Relaxed structures from a DFT study of Au on Cu's site at the 1/2⟨110⟩ 60° dislocation in Cu (Fm-3m)

They can include metastable forms and reference structures, such as a clean host or a free molecule. Learned potentials proposed many of the starting structures, and made any amorphous part.

The defect in the dipole's cell (AuCu629), relaxed in PBEsol with the first 423 atoms held:
630
Lattice="38.3183 0 -0.6299 1.134 24.7042 0.6525 0 0 7.559" pbc="T T T"
Cu 37.302 9.267 -0.253
Cu 34.447 11.239 -0.177
Cu 31.819 0.883 -0.057
Cu 25.798 4.902 -0.086
Cu 21.376 4.965 -0.121
Cu 16.905 5.121 -0.135
Cu 22.924 6.986 -0.073
Cu 27.272 6.958 -0.053
Cu 31.613 7.018 -0.056
Cu 18.603 7.118 -0.092
Cu 35.933 7.139 -0.117
Cu 33.022 9.123 -0.106
Cu 30.176 11.139 -0.064
Cu 36.321 1.027 0.007
Cu 33.232 2.956 -0.027
Cu 37.722 3.107 0.033
Cu 30.205 4.933 -0.049
Cu 34.618 5.036 -0.019
Cu 24.434 9.028 -0.037
Cu 28.729 9.04 -0.048
Cu 20.152 9.137 -0.045
Cu 1.882 7.311 0.271
Cu 34.638 21.572 0.59
Cu 36.044 23.65 0.636
Cu 2.519 1.179 0.718
Cu 0.779 5.183 0.729
Cu 37.773 19.651 0.664
Cu 39.147 21.733 0.676
Cu 3.948 3.23 0.837
Cu 36.519 17.538 0.844
Cu 7.054 1.239 0.867
Cu 38.01 13.446 0.908
Cu 11.574 1.232 0.953
Cu 8.514 3.272 1.002
Cu 5.376 5.264 1.049
Cu 36.582 11.314 0.997
Cu 35.155 15.408 1.004
Cu 13.071 3.241 1.051
Cu 19.151 5.034 1.129
Cu 14.624 5.216 1.125
Cu 9.965 5.306 1.124
Cu 38.073 7.225 1.056
Cu 35.164 9.186 1.094
Cu 33.741 13.292 1.095
Cu 34.068 0.947 1.237
Cu 31.001 2.902 1.207
Cu 23.59 4.921 1.154
Cu 28.002 4.907 1.194
Cu 32.408 4.977 1.225
Cu 20.756 7.04 1.176
Cu 25.098 6.959 1.198
Cu 29.444 6.98 1.209
Cu 33.777 7.071 1.185
Cu 16.478 7.215 1.163
Cu 8.213 7.37 1.197
Cu 12.332 7.409 1.169
Cu 26.582 9.021 1.222
Cu 22.288 9.067 1.22
Cu 30.876 9.075 1.191
Cu 18.027 9.23 1.212
Cu 13.807 9.441 1.219
Cu 9.595 9.493 1.25
Cu 32.311 11.181 1.15
Cu 35.471 3.026 1.258
Cu 36.843 5.107 1.274
Cu 5.38 9.435 1.33
Cu 6.79 11.538 1.327
Cu 15.279 11.455 1.26
Cu 11.032 11.574 1.276
Cu 8.23 13.638 1.325
Cu 12.496 13.624 1.302
Cu 9.696 15.72 1.333
Cu 13.987 15.659 1.337
Cu 6.839 17.767 1.347
Cu 3.883 19.775 1.335
Cu 2.234 23.81 1.326
Cu 4.005 7.338 1.35
Cu 2.533 11.462 1.442
Cu 3.964 13.57 1.393
Cu 1.111 15.571 1.445
Cu 5.401 15.675 1.358
Cu 2.503 17.683 1.365
Cu 11.186 17.778 1.36
Cu 8.288 19.837 1.367
Cu 12.703 19.811 1.406
Cu 5.296 21.849 1.355
Cu 9.753 21.882 1.421
Cu 6.732 23.905 1.412
Cu 1.119 9.351 1.524
Cu 14.21 21.822 1.469
Cu 11.227 23.913 1.505
Cu 0.26 1.11 1.93
Cu 35.528 19.575 1.856
Cu 36.899 21.653 1.904
Cu 33.785 23.576 1.852
Cu 38.3 23.733 1.927
Cu 1.669 3.186 1.986
Cu 38.663 17.619 2.031
Cu 4.785 1.219 2.052
Cu 9.318 1.248 2.18
Cu 13.827 1.177 2.232
Cu 6.231 3.251 2.2
Cu 3.078 5.236 2.17
Cu 38.716 11.397 2.162
Cu 37.29 15.494 2.156
Cu 34.39 17.446 2.242
Cu 15.343 3.156 2.32
Cu 10.794 3.279 2.294
Cu 37.302 9.267 2.267
Cu 34.447 11.239 2.343
Cu 35.876 13.363 2.262
Cu 25.798 4.902 2.434
Cu 21.376 4.965 2.399
Cu 16.905 5.121 2.384
Cu 7.662 5.286 2.365
Cu 12.299 5.29 2.387
Cu 22.924 6.986 2.447
Cu 18.603 7.118 2.427
Cu 35.933 7.139 2.403
Cu 14.389 7.326 2.424
Cu 10.282 7.41 2.438
Cu 33.022 9.123 2.414
Cu 31.819 0.883 2.463
Cu 36.321 1.027 2.526
Cu 33.232 2.956 2.492
Cu 30.205 4.933 2.47
Cu 34.618 5.036 2.501
Cu 27.272 6.958 2.466
Cu 31.613 7.018 2.463
Cu 6.117 7.343 2.503
Cu 24.434 9.028 2.483
Cu 28.729 9.04 2.472
Cu 20.152 9.137 2.475
Cu 15.915 9.339 2.473
Cu 7.49 9.461 2.54
Cu 11.7 9.499 2.49
Cu 30.176 11.139 2.456
Cu 17.398 11.351 2.517
Cu 13.156 11.537 2.525
Cu 37.722 3.107 2.552
Cu 4.665 11.505 2.634
Cu 8.911 11.566 2.556
Cu 6.098 13.609 2.611
Cu 10.362 13.648 2.569
Cu 14.627 13.561 2.56
Cu 7.548 15.706 2.6
Cu 11.843 15.705 2.593
Cu 4.669 17.732 2.61
Cu 13.359 17.744 2.632
Cu 9.011 17.784 2.611
Cu 1.675 19.72 2.579
Cu 6.086 19.815 2.609
Cu 10.493 19.836 2.647
Cu 3.066 21.799 2.589
Cu 7.524 21.876 2.647
Cu 4.482 23.87 2.623
Cu 3.256 9.406 2.669
Cu 1.828 13.517 2.715
Cu 3.254 15.63 2.651
Cu 11.98 21.866 2.709
Cu 8.982 23.918 2.724
Cu 1.882 7.311 2.79
Cu 13.468 23.881 2.791
Cu 34.638 21.572 3.11
Cu 2.519 1.179 3.238
Cu 0.779 5.183 3.249
Cu 37.773 19.651 3.183
Cu 39.147 21.733 3.195
Cu 36.044 23.65 3.156
Cu 7.054 1.239 3.387
Cu 3.948 3.23 3.357
Cu 38.01 13.446 3.427
Cu 36.519 17.538 3.364
Cu 11.574 1.232 3.472
Cu 8.514 3.272 3.521
Cu 36.582 11.314 3.517
Cu 35.155 15.408 3.524
Cu 13.071 3.241 3.571
Cu 19.151 5.034 3.649
Cu 14.624 5.216 3.644
Cu 5.376 5.264 3.569
Cu 9.965 5.306 3.644
Cu 38.073 7.225 3.576
Cu 35.164 9.186 3.614
Cu 33.741 13.292 3.615
Cu 31.001 2.902 3.727
Cu 23.59 4.921 3.674
Cu 28.002 4.907 3.713
Cu 32.408 4.977 3.744
Cu 20.756 7.04 3.696
Cu 25.098 6.959 3.718
Cu 29.444 6.98 3.729
Cu 33.777 7.071 3.705
Cu 16.478 7.215 3.683
Cu 8.213 7.37 3.717
Cu 12.332 7.409 3.689
Cu 26.582 9.021 3.741
Cu 22.288 9.067 3.739
Cu 30.876 9.075 3.711
Cu 18.027 9.23 3.732
Cu 13.807 9.441 3.739
Cu 32.311 11.181 3.669
Cu 34.068 0.947 3.757
Cu 35.471 3.026 3.777
Cu 36.843 5.107 3.793
Cu 5.38 9.435 3.849
Cu 9.595 9.493 3.769
Cu 6.79 11.538 3.847
Cu 15.279 11.455 3.779
Cu 11.032 11.574 3.796
Cu 8.23 13.638 3.844
Cu 12.496 13.624 3.822
Cu 2.234 23.81 3.846
Cu 4.005 7.338 3.87
Cu 3.964 13.57 3.913
Cu 5.401 15.675 3.878
Cu 9.696 15.72 3.853
Cu 13.987 15.659 3.857
Cu 2.503 17.683 3.885
Cu 6.839 17.767 3.866
Cu 11.186 17.778 3.88
Cu 3.883 19.775 3.854
Cu 8.288 19.837 3.887
Cu 12.703 19.811 3.925
Cu 5.296 21.849 3.875
Cu 9.753 21.882 3.941
Cu 6.732 23.905 3.932
Cu 1.119 9.351 4.043
Cu 2.533 11.462 3.961
Cu 1.111 15.571 3.965
Cu 14.21 21.822 3.989
Cu 11.227 23.913 4.024
Cu 0.26 1.11 4.449
Cu 35.528 19.575 4.376
Cu 36.899 21.653 4.424
Cu 33.785 23.576 4.372
Cu 38.3 23.733 4.447
Cu 1.669 3.186 4.505
Cu 38.663 17.619 4.55
Cu 4.785 1.219 4.571
Cu 9.318 1.248 4.7
Cu 6.231 3.251 4.719
Cu 3.078 5.236 4.69
Cu 38.716 11.397 4.681
Cu 37.29 15.494 4.676
Cu 13.827 1.177 4.751
Cu 15.343 3.156 4.84
Cu 10.794 3.279 4.814
Cu 37.302 9.267 4.786
Cu 35.876 13.363 4.781
Cu 34.39 17.446 4.762
Cu 21.376 4.965 4.919
Cu 16.905 5.121 4.904
Cu 7.662 5.286 4.885
Cu 12.299 5.29 4.907
Cu 18.603 7.118 4.947
Cu 35.933 7.139 4.922
Cu 14.389 7.326 4.943
Cu 33.022 9.123 4.934
Cu 34.447 11.239 4.862
Cu 31.819 0.883 4.982
Cu 36.321 1.027 5.046
Cu 33.232 2.956 5.012
Cu 25.798 4.902 4.953
Cu 30.205 4.933 4.99
Cu 34.618 5.036 5.02
Cu 22.924 6.986 4.966
Cu 27.272 6.958 4.986
Cu 31.613 7.018 4.983
Cu 6.117 7.343 5.022
Cu 10.282 7.41 4.958
Cu 24.434 9.028 5.003
Cu 28.729 9.04 4.992
Cu 20.152 9.137 4.994
Cu 15.915 9.339 4.992
Cu 11.7 9.499 5.01
Cu 30.176 11.139 4.975
Cu 17.398 11.351 5.037
Cu 13.156 11.537 5.045
Cu 37.722 3.107 5.072
Cu 7.49 9.461 5.06
Cu 8.911 11.566 5.076
Cu 6.098 13.609 5.131
Cu 10.362 13.648 5.089
Cu 14.627 13.561 5.08
Cu 7.548 15.706 5.12
Cu 11.843 15.705 5.113
Cu 4.669 17.732 5.129
Cu 9.011 17.784 5.13
Cu 1.675 19.72 5.099
Cu 6.086 19.815 5.129
Cu 3.066 21.799 5.109
Cu 4.482 23.87 5.142
Cu 3.256 9.406 5.188
Cu 4.665 11.505 5.153
Cu 1.828 13.517 5.234
Cu 3.254 15.63 5.17
Cu 13.359 17.744 5.151
Cu 10.493 19.836 5.167
Cu 7.524 21.876 5.167
Cu 11.98 21.866 5.229
Cu 8.982 23.918 5.244
Cu 1.882 7.311 5.31
Cu 13.468 23.881 5.311
Cu 34.638 21.571 5.63
Cu 37.773 19.651 5.703
Cu 39.147 21.733 5.715
Cu 36.044 23.65 5.675
Cu 2.519 1.179 5.758
Cu 0.779 5.183 5.768
Cu 7.054 1.239 5.907
Cu 3.948 3.23 5.877
Cu 38.01 13.446 5.947
Cu 36.519 17.538 5.883
Cu 11.574 1.232 5.992
Cu 8.514 3.272 6.041
Cu 36.582 11.314 6.036
Cu 35.155 15.408 6.043
Cu 13.071 3.241 6.09
Cu 5.376 5.264 6.088
Cu 38.073 7.225 6.096
Cu 35.164 9.186 6.133
Cu 33.741 13.292 6.134
Cu 31.001 2.902 6.247
Cu 23.59 4.921 6.194
Cu 28.002 4.907 6.233
Cu 19.151 5.034 6.168
Cu 14.624 5.216 6.164
Cu 9.965 5.306 6.164
Cu 20.756 7.04 6.215
Cu 25.098 6.959 6.237
Cu 29.444 6.98 6.249
Cu 33.777 7.071 6.224
Cu 16.478 7.215 6.202
Cu 8.213 7.37 6.236
Cu 12.332 7.409 6.209
Cu 30.876 9.075 6.231
Cu 32.311 11.181 6.189
Cu 34.068 0.947 6.277
Cu 35.471 3.026 6.297
Cu 32.408 4.977 6.264
Cu 36.843 5.107 6.313
Cu 26.582 9.021 6.261
Cu 22.288 9.067 6.259
Cu 18.027 9.23 6.251
Cu 13.807 9.441 6.258
Cu 9.595 9.493 6.289
Cu 15.279 11.455 6.299
Cu 11.032 11.574 6.316
Cu 12.496 13.624 6.342
Cu 4.005 7.338 6.389
Cu 5.38 9.435 6.369
Cu 6.79 11.538 6.367
Cu 3.964 13.57 6.433
Cu 8.23 13.638 6.364
Cu 5.401 15.675 6.397
Cu 9.696 15.72 6.373
Cu 13.987 15.659 6.377
Cu 2.503 17.683 6.404
Cu 6.839 17.767 6.386
Cu 11.186 17.778 6.4
Cu 3.883 19.775 6.374
Cu 8.288 19.837 6.406
Cu 12.703 19.811 6.445
Cu 5.296 21.849 6.395
Cu 2.234 23.81 6.365
Cu 2.533 11.462 6.481
Cu 1.111 15.571 6.484
Cu 14.21 21.822 6.509
Cu 9.753 21.882 6.461
Cu 6.732 23.905 6.452
Cu 11.227 23.913 6.544
Cu 1.119 9.351 6.563
Cu 35.528 19.575 6.895
Cu 36.899 21.653 6.944
Cu 33.785 23.576 6.892
Cu 0.26 1.11 6.969
Cu 1.669 3.186 7.025
Cu 38.3 23.733 6.966
Cu 4.785 1.219 7.091
Cu 38.663 17.619 7.07
Cu 9.318 1.248 7.22
Cu 6.231 3.251 7.239
Cu 3.078 5.236 7.209
Cu 38.716 11.397 7.201
Cu 37.29 15.494 7.196
Cu 13.827 1.177 7.271
Cu 10.794 3.279 7.334
Cu 35.876 13.363 7.301
Cu 34.39 17.446 7.281
Cu 15.343 3.156 7.359
Cu 7.662 5.286 7.405
Cu 12.299 5.29 7.426
Cu 6.117 7.343 7.542
Cu 14.389 7.326 7.463
Cu 10.282 7.41 7.478
Cu 15.915 9.339 7.512
Cu 11.7 9.499 7.53
Cu 7.49 9.461 7.58
Cu 17.398 11.351 7.556
Cu 13.156 11.537 7.565
Cu 8.911 11.566 7.595
Cu 10.362 13.648 7.61
Cu 14.627 13.561 7.599
Cu 7.548 15.706 7.64
Cu 11.843 15.705 7.633
Cu 4.669 17.732 7.649
Cu 1.675 19.72 7.619
Cu 6.086 19.815 7.648
Cu 3.066 21.799 7.628
Cu 3.256 9.406 7.708
Cu 4.665 11.505 7.673
Cu 6.098 13.609 7.651
Cu 3.254 15.63 7.69
Cu 13.359 17.744 7.671
Cu 9.011 17.784 7.651
Cu 10.493 19.836 7.686
Cu 7.524 21.876 7.688
Cu 11.98 21.866 7.75
Cu 4.482 23.87 7.662
Cu 1.828 13.517 7.754
Cu 8.982 23.918 7.763
Cu 13.468 23.881 7.83
Cu 18.335 0.998 -0.262
Cu 27.325 0.831 -0.153
Cu 22.831 0.855 -0.227
Cu 19.85 2.974 -0.183
Cu 24.317 2.871 -0.146
Cu 28.774 2.872 -0.082
Cu 31.609 13.243 -0.092
Cu 25.914 11.084 -0.016
Cu 21.643 11.156 -0.004
Cu 23.114 13.174 0.029
Cu 27.363 13.178 -0.005
Cu 28.781 15.285 0.006
Cu 30.159 17.397 0.032
Cu 24.575 15.198 0.063
Cu 20.353 15.379 0.083
Cu 25.983 17.327 0.111
Cu 21.878 17.389 0.133
Au 24.026 19.432 0.169
Cu 28.679 19.463 0.202
Cu 20.941 21.578 0.243
Cu 25.569 21.511 0.277
Cu 22.466 23.564 0.332
Cu 33.244 19.514 0.438
Cu 30.092 21.499 0.383
Cu 27.004 23.512 0.393
Cu 31.527 23.532 0.527
Cu 20.585 0.915 1.012
Cu 16.081 1.092 0.986
Cu 25.075 0.828 1.063
Cu 22.088 2.907 1.093
Cu 26.545 2.859 1.145
Cu 17.602 3.061 1.067
Cu 29.573 0.846 1.159
Cu 28.045 11.107 1.226
Cu 29.483 13.209 1.219
Cu 30.893 15.31 1.21
Cu 32.269 17.402 1.165
Cu 23.778 11.099 1.253
Cu 19.516 11.246 1.256
Cu 25.244 13.144 1.277
Cu 20.988 13.257 1.296
Cu 16.752 13.47 1.3
Cu 22.455 15.257 1.337
Cu 26.676 15.25 1.301
Cu 18.243 15.488 1.345
Cu 28.059 17.378 1.348
Cu 23.931 17.224 1.409
Cu 19.792 17.505 1.395
Cu 15.522 17.683 1.383
Cu 26.417 19.444 1.447
Cu 21.614 19.513 1.448
Cu 17.133 19.688 1.431
Cu 30.947 19.482 1.535
Cu 23.207 21.521 1.539
Cu 18.686 21.666 1.495
Cu 15.71 23.817 1.55
Cu 27.817 21.486 1.576
Cu 24.73 23.509 1.616
Cu 20.211 23.639 1.576
Cu 29.261 23.513 1.712
Cu 32.366 21.518 1.752
Cu 22.831 0.851 2.293
Cu 18.334 0.999 2.257
Cu 19.849 2.975 2.336
Cu 27.318 0.823 2.366
Cu 24.317 2.869 2.374
Cu 28.772 2.869 2.438
Cu 31.609 13.243 2.428
Cu 33.02 15.343 2.381
Cu 25.914 11.084 2.504
Cu 21.643 11.157 2.516
Cu 27.363 13.177 2.514
Cu 28.781 15.286 2.524
Cu 23.115 13.174 2.55
Cu 18.871 13.366 2.559
Cu 24.578 15.197 2.588
Cu 20.352 15.379 2.603
Cu 16.121 15.583 2.603
Cu 25.986 17.334 2.633
Cu 30.158 17.398 2.551
Cu 21.873 17.393 2.655
Cu 17.67 17.602 2.651
Cu 24.002 19.421 2.737
Cu 28.665 19.462 2.723
Cu 19.373 19.602 2.698
Cu 14.913 19.76 2.681
Cu 16.442 21.753 2.744
Cu 25.508 21.453 2.795
Cu 20.94 21.575 2.766
Cu 17.957 23.731 2.823
Cu 30.085 21.496 2.904
Cu 26.984 23.491 2.912
Cu 22.466 23.557 2.853
Cu 33.243 19.514 2.958
Cu 31.524 23.53 3.047
Cu 20.583 0.917 3.53
Cu 16.081 1.092 3.506
Cu 25.071 0.82 3.583
Cu 22.087 2.908 3.611
Cu 17.602 3.061 3.587
Cu 29.568 0.841 3.678
Cu 26.543 2.856 3.664
Cu 28.045 11.107 3.746
Cu 29.483 13.209 3.739
Cu 30.894 15.309 3.729
Cu 32.269 17.401 3.684
Cu 23.778 11.098 3.773
Cu 19.517 11.247 3.776
Cu 25.245 13.144 3.798
Cu 20.99 13.262 3.815
Cu 16.752 13.471 3.82
Cu 26.68 15.248 3.819
Cu 22.46 15.27 3.855
Cu 18.243 15.488 3.865
Cu 23.932 17.279 3.902
Cu 28.059 17.378 3.868
Cu 19.79 17.505 3.915
Cu 15.523 17.683 3.903
Cu 26.361 19.434 3.954
Cu 21.658 19.51 3.956
Cu 17.136 19.688 3.951
Cu 23.22 21.487 4.034
Cu 18.684 21.668 4.014
Cu 30.945 19.481 4.053
Cu 27.795 21.47 4.094
Cu 24.723 23.496 4.135
Cu 20.208 23.641 4.094
Cu 15.71 23.817 4.07
Cu 29.25 23.504 4.231
Cu 32.367 21.517 4.271
Cu 22.83 0.855 4.81
Cu 18.334 0.999 4.778
Cu 27.317 0.822 4.886
Cu 24.317 2.87 4.893
Cu 19.85 2.975 4.856
Cu 31.609 13.243 4.948
Cu 33.02 15.343 4.901
Cu 28.772 2.868 4.957
Cu 25.915 11.083 5.024
Cu 21.643 11.158 5.035
Cu 27.363 13.177 5.034
Cu 28.782 15.285 5.045
Cu 23.115 13.177 5.068
Cu 18.871 13.366 5.078
Cu 24.577 15.203 5.098
Cu 20.353 15.379 5.122
Cu 16.121 15.583 5.122
Cu 25.987 17.331 5.148
Cu 30.159 17.397 5.071
Cu 21.873 17.393 5.17
Cu 17.67 17.602 5.171
Cu 24.01 19.413 5.161
Cu 28.671 19.46 5.238
Cu 19.375 19.603 5.214
Cu 14.913 19.76 5.2
Cu 25.506 21.449 5.314
Cu 20.94 21.578 5.277
Cu 16.442 21.753 5.264
Cu 17.957 23.731 5.343
Cu 30.089 21.496 5.421
Cu 26.981 23.489 5.433
Cu 22.462 23.568 5.364
Cu 33.243 19.514 5.477
Cu 31.525 23.53 5.565
Cu 16.081 1.092 6.026
Cu 25.074 0.829 6.102
Cu 20.584 0.917 6.051
Cu 22.088 2.908 6.131
Cu 17.602 3.061 6.106
Cu 29.573 0.845 6.197
Cu 26.545 2.86 6.183
Cu 30.893 15.309 6.249
Cu 32.269 17.401 6.204
Cu 23.778 11.1 6.292
Cu 28.045 11.107 6.266
Cu 19.517 11.246 6.295
Cu 25.244 13.146 6.316
Cu 29.483 13.209 6.259
Cu 20.988 13.258 6.335
Cu 16.752 13.47 6.339
Cu 26.676 15.25 6.339
Cu 22.456 15.26 6.374
Cu 18.243 15.488 6.385
Cu 23.933 17.235 6.395
Cu 28.06 17.376 6.388
Cu 19.792 17.505 6.435
Cu 15.523 17.683 6.422
Cu 26.423 19.437 6.46
Cu 21.617 19.513 6.465
Cu 17.134 19.688 6.47
Cu 23.199 21.539 6.525
Cu 18.686 21.667 6.533
Cu 30.949 19.482 6.573
Cu 27.819 21.482 6.61
Cu 20.211 23.64 6.615
Cu 15.71 23.817 6.589
Cu 24.727 23.513 6.651
Cu 29.262 23.512 6.749
Cu 32.367 21.518 6.791
Cu 33.02 15.343 7.421
Cu 18.871 13.366 7.598
Cu 16.121 15.583 7.642
Cu 17.67 17.602 7.691
Cu 19.368 19.603 7.736
Cu 14.913 19.76 7.72
Cu 16.443 21.753 7.783
Cu 17.958 23.731 7.863
